Relaxed structures: Cr(110) on LiNbO3(11−20) (lithium niobate structure)

The metal film is strained to fit the substrate, and the learned potential PET-MAD placed it. DFT then relaxed the substrate's upper half and the film's two nearest planes, with the rest of the film rigid.

The substrate's slab alone (24 Li, 24 Nb and 72 O atoms), relaxed in r2SCAN+rVV10:
120
Lattice="-7.495 0 0 -1.5454 -16.3638 0 0 0 27.9224" pbc="T T F"
O -6.179 -14.948 5.5
O -5.663 -9.493 5.5
O -5.148 -4.038 5.5
O -2.666 -11.269 5.59
O -2.151 -5.815 5.59
O -1.636 -0.36 5.59
O -8.362 -13.281 5.725
O -7.847 -7.827 5.725
O -7.332 -2.372 5.725
Li -5.048 -16.258 6.216
Li -8.902 -15.897 6.167
Li -4.532 -10.804 6.216
Li -8.387 -10.443 6.167
Li -4.017 -5.349 6.216
Li -7.872 -4.988 6.167
Nb -6.562 -13.493 6.416
Nb -6.047 -8.039 6.416
Nb -5.532 -2.584 6.416
O -4.62 -12.904 6.51
Nb -2.633 -12.815 6.497
O -4.104 -7.449 6.51
Nb -2.118 -7.36 6.497
O -3.589 -1.994 6.51
Nb -1.603 -1.905 6.497
O -6.856 -11.411 7.259
O -6.34 -5.956 7.259
O -5.825 -0.501 7.259
O -2.427 -14.783 7.388
O -1.911 -9.328 7.388
O -1.396 -3.874 7.388
O -6.964 -14.132 8.112
O -2.132 -12.114 8.132
O -6.449 -8.677 8.112
O -1.617 -6.659 8.132
O -5.934 -3.222 8.112
O -1.102 -1.205 8.132
O -4.911 -15.787 8.302
O -4.396 -10.332 8.302
O -3.88 -4.878 8.302
Nb -6.924 -16.11 8.887
Nb -3.123 -15.692 8.903
Nb -6.409 -10.655 8.887
Nb -2.607 -10.237 8.903
Nb -5.894 -5.2 8.887
Nb -2.092 -4.783 8.903
Li -8.691 -13.591 9.07
Li -8.176 -8.136 9.07
Li -7.661 -2.682 9.07
Li -5.142 -13.7 9.195
Li -4.627 -8.245 9.195
Li -4.112 -2.791 9.195
O -8.633 -15.763 9.646
O -8.117 -10.308 9.646
O -7.602 -4.854 9.646
O -3.277 -14.091 9.889
O -2.762 -8.636 9.889
O -2.247 -3.182 9.889
O -5.863 -12.07 9.973
O -5.348 -6.616 9.973
O -4.833 -1.161 9.973
O -6.145 -14.818 10.588
O -3.058 -11.361 10.607
O -5.629 -9.364 10.588
O -2.543 -5.906 10.607
O -5.114 -3.909 10.588
O -2.028 -0.452 10.607
O -8.348 -13.018 10.934
O -7.833 -7.563 10.934
O -7.318 -2.108 10.934
Li -4.896 -10.984 11.333
Li -4.381 -5.53 11.333
Li -3.866 -0.075 11.333
Li -8.912 -16.306 11.469
Li -8.397 -10.852 11.469
Li -7.882 -5.397 11.469
Nb -2.855 -12.951 11.612
Nb -2.34 -7.497 11.612
Nb -1.825 -2.042 11.612
Nb -6.64 -13.387 11.676
Nb -6.125 -7.933 11.676
Nb -5.61 -2.478 11.676
O -4.644 -13.063 12.232
O -4.129 -7.608 12.232
O -3.614 -2.153 12.232
O -2.385 -14.83 12.389
O -6.677 -11.396 12.44
O -1.87 -9.375 12.389
O -6.162 -5.942 12.44
O -1.355 -3.921 12.389
O -5.646 -0.487 12.44
O -2.186 -12.028 13.12
O -1.671 -6.573 13.12
O -1.156 -1.119 13.12
O -7.11 -14.126 13.31
O -6.595 -8.671 13.31
O -6.08 -3.216 13.31
O -4.858 -15.595 14.044
Nb -2.879 -15.518 14.03
O -4.343 -10.14 14.044
Nb -2.364 -10.064 14.03
O -3.828 -4.686 14.044
Nb -1.849 -4.609 14.03
Nb -6.807 -16.201 14.135
Nb -6.292 -10.746 14.135
Nb -5.777 -5.292 14.135
Li -4.751 -13.504 14.345
Li -4.236 -8.049 14.345
Li -3.721 -2.595 14.345
Li -8.64 -13.08 14.377
Li -8.124 -7.626 14.377
Li -7.609 -2.171 14.377
O -8.628 -16.066 14.804
O -8.113 -10.611 14.804
O -7.598 -5.156 14.804
O -2.87 -13.972 14.941
O -2.354 -8.518 14.941
O -1.839 -3.063 14.941
O -5.872 -12.188 15.057
O -5.357 -6.733 15.057
O -4.842 -1.278 15.057

The strained film alone (80 Cr atoms), relaxed in r2SCAN+rVV10:
80
Lattice="-7.495 0 0 -1.5454 -16.3638 0 0 0 27.9224" pbc="T T F"
Cr -4.873 -15.917 17.215
Cr -7.42 -15.099 17.215
Cr -2.471 -14.28 17.215
Cr -5.016 -13.462 17.215
Cr -7.562 -12.644 17.215
Cr -2.613 -11.826 17.215
Cr -5.159 -11.008 17.215
Cr -7.705 -10.189 17.215
Cr -2.756 -9.371 17.215
Cr -5.302 -8.553 17.215
Cr -7.848 -7.735 17.215
Cr -2.899 -6.917 17.215
Cr -5.445 -6.099 17.215
Cr -7.991 -5.28 17.215
Cr -3.042 -4.462 17.215
Cr -5.588 -3.644 17.215
Cr -0.639 -2.826 17.215
Cr -3.185 -2.008 17.215
Cr -5.731 -1.189 17.215
Cr -0.782 -0.371 17.215
Cr -8.621 -15.917 19.3
Cr -3.672 -15.099 19.3
Cr -6.218 -14.28 19.3
Cr -8.764 -13.462 19.3
Cr -3.815 -12.644 19.3
Cr -6.361 -11.826 19.3
Cr -1.412 -11.008 19.3
Cr -3.958 -10.19 19.3
Cr -6.504 -9.371 19.3
Cr -1.555 -8.553 19.3
Cr -4.101 -7.735 19.3
Cr -6.647 -6.917 19.3
Cr -1.698 -6.099 19.3
Cr -4.244 -5.28 19.3
Cr -6.79 -4.462 19.3
Cr -1.841 -3.644 19.3
Cr -4.387 -2.826 19.3
Cr -6.933 -2.008 19.3
Cr -1.984 -1.189 19.3
Cr -4.53 -0.371 19.3
Cr -4.874 -15.917 21.388
Cr -7.42 -15.099 21.389
Cr -2.471 -14.28 21.388
Cr -5.017 -13.462 21.389
Cr -7.563 -12.644 21.388
Cr -2.614 -11.826 21.389
Cr -5.16 -11.008 21.388
Cr -7.706 -10.19 21.389
Cr -2.757 -9.371 21.388
Cr -5.303 -8.553 21.389
Cr -7.849 -7.735 21.388
Cr -2.9 -6.917 21.389
Cr -5.446 -6.099 21.388
Cr -7.992 -5.28 21.389
Cr -3.043 -4.462 21.388
Cr -5.588 -3.644 21.389
Cr -0.64 -2.826 21.388
Cr -3.185 -2.008 21.389
Cr -5.731 -1.189 21.388
Cr -0.782 -0.371 21.389
Cr -8.621 -15.917 23.471
Cr -3.672 -15.099 23.471
Cr -6.218 -14.28 23.471
Cr -8.764 -13.462 23.471
Cr -3.815 -12.644 23.471
Cr -6.361 -11.826 23.471
Cr -1.412 -11.008 23.471
Cr -3.958 -10.19 23.471
Cr -6.504 -9.371 23.471
Cr -1.555 -8.553 23.471
Cr -4.101 -7.735 23.471
Cr -6.647 -6.917 23.471
Cr -1.698 -6.099 23.471
Cr -4.244 -5.28 23.471
Cr -6.79 -4.462 23.471
Cr -1.841 -3.644 23.471
Cr -4.387 -2.826 23.471
Cr -6.933 -2.008 23.471
Cr -1.984 -1.189 23.471
Cr -4.53 -0.371 23.471
